Relaxed structures: Al0.3125Ga0.6875As0.9375Sb0.0625/AlAs0.4375Sb0.5625 on InP(001)

Each layer is strained to the substrate's lattice, and an alloy is one quasirandom cell.

A superlattice of the two layers (Al33As31Ga15Sb17), relaxed in r2SCAN:
96
Lattice="8.3226 0 0 0 8.3226 0 0 0 34.4663" pbc="T T T"
Ga 0.021 4.056 0.614
Al 8.318 0.11 0.671
Al 4.139 4.149 0.74
Al 4.165 0.012 0.784
As 6.283 4.129 2.019
As 2.04 0.039 2.067
As 6.281 0.035 2.069
As 2.038 4.124 2.06
Al 1.949 6.241 3.351
Ga 6.363 6.232 3.361
Ga 2.066 2.083 3.481
Ga 6.255 2.093 3.462
As 4.164 2.085 4.824
As 8.319 2.085 4.841
As 0.002 6.239 4.834
Sb 4.163 6.235 4.772
Ga 8.319 0.007 6.199
Ga 4.169 0.078 6.241
Ga 4.167 4.082 6.248
Ga 8.321 4.155 6.202
As 2.074 0.015 7.574
As 6.252 0.012 7.583
As 2.074 4.147 7.574
As 6.252 4.149 7.582
Ga 2.072 2.085 8.941
Ga 6.257 2.083 8.937
Ga 2.083 6.239 8.917
Al 6.24 6.239 8.921
As -0.001 2.082 10.285
As 4.168 2.085 10.29
As 4.165 6.239 10.283
As 8.321 6.239 10.274
Al 0.006 0.008 11.613
Al 4.16 0 11.626
Ga 8.318 4.148 11.628
Al 4.167 4.163 11.642
As 2.073 0.013 12.96
As 6.255 0.009 12.95
As 2.071 4.153 12.975
As 6.253 4.158 13.006
Ga 2.072 2.08 14.347
Al 2.001 6.248 14.291
Ga 6.314 6.273 14.326
Ga 6.253 2.055 14.361
As 4.152 2.049 15.722
As 0.01 2.063 15.729
As 0.015 6.272 15.732
Sb 4.154 6.259 15.804
Al 8.316 4.164 17.037
Al 0.074 0.012 17.135
Al 4.179 4.014 17.172
Al 4.071 0.134 17.265
As 2.031 0.058 18.647
Sb 6.277 0.047 18.715
Sb 2.042 4.13 18.657
Sb 6.292 4.112 18.716
Al 2.072 6.36 20.056
Al 1.971 1.989 20.186
Al 6.239 6.243 20.242
Al 6.384 2.076 20.374
Sb 4.113 2.068 21.736
Sb 0.063 6.252 21.742
Sb 4.087 6.258 21.739
As 0.085 2.061 21.76
Al 0.111 0.104 23.234
Al 0.124 4.048 23.215
Al 4.039 0.005 23.345
Al 4.023 4.157 23.323
Sb 6.272 0.032 24.733
Sb 6.27 4.128 24.737
As 2.036 0.03 24.76
As 2.035 4.127 24.761
Al 1.981 6.242 26.076
Al 2.064 2.076 26.173
Al 6.373 6.256 26.272
Al 6.242 2.064 26.368
As 4.093 2.05 27.619
As 0.055 2.063 27.631
As 0.08 6.265 27.639
Sb 4.114 6.256 27.641
Al 0.043 4.159 28.95
Al 0.115 0.01 29.038
Al 4.03 0.117 29.144
Al 4.126 4.029 29.056
Sb 6.268 0.036 30.548
Sb 6.28 4.115 30.547
As 2.035 0.05 30.594
Sb 2.046 4.132 30.623
Al 2.075 6.363 32.018
Al 1.965 1.98 32.139
Al 6.232 6.238 32.079
Al 6.37 2.073 32.199
As 0.02 2.05 33.643
Sb 4.152 2.06 33.628
Sb 0.01 6.261 33.636
Sb 4.136 6.263 33.647
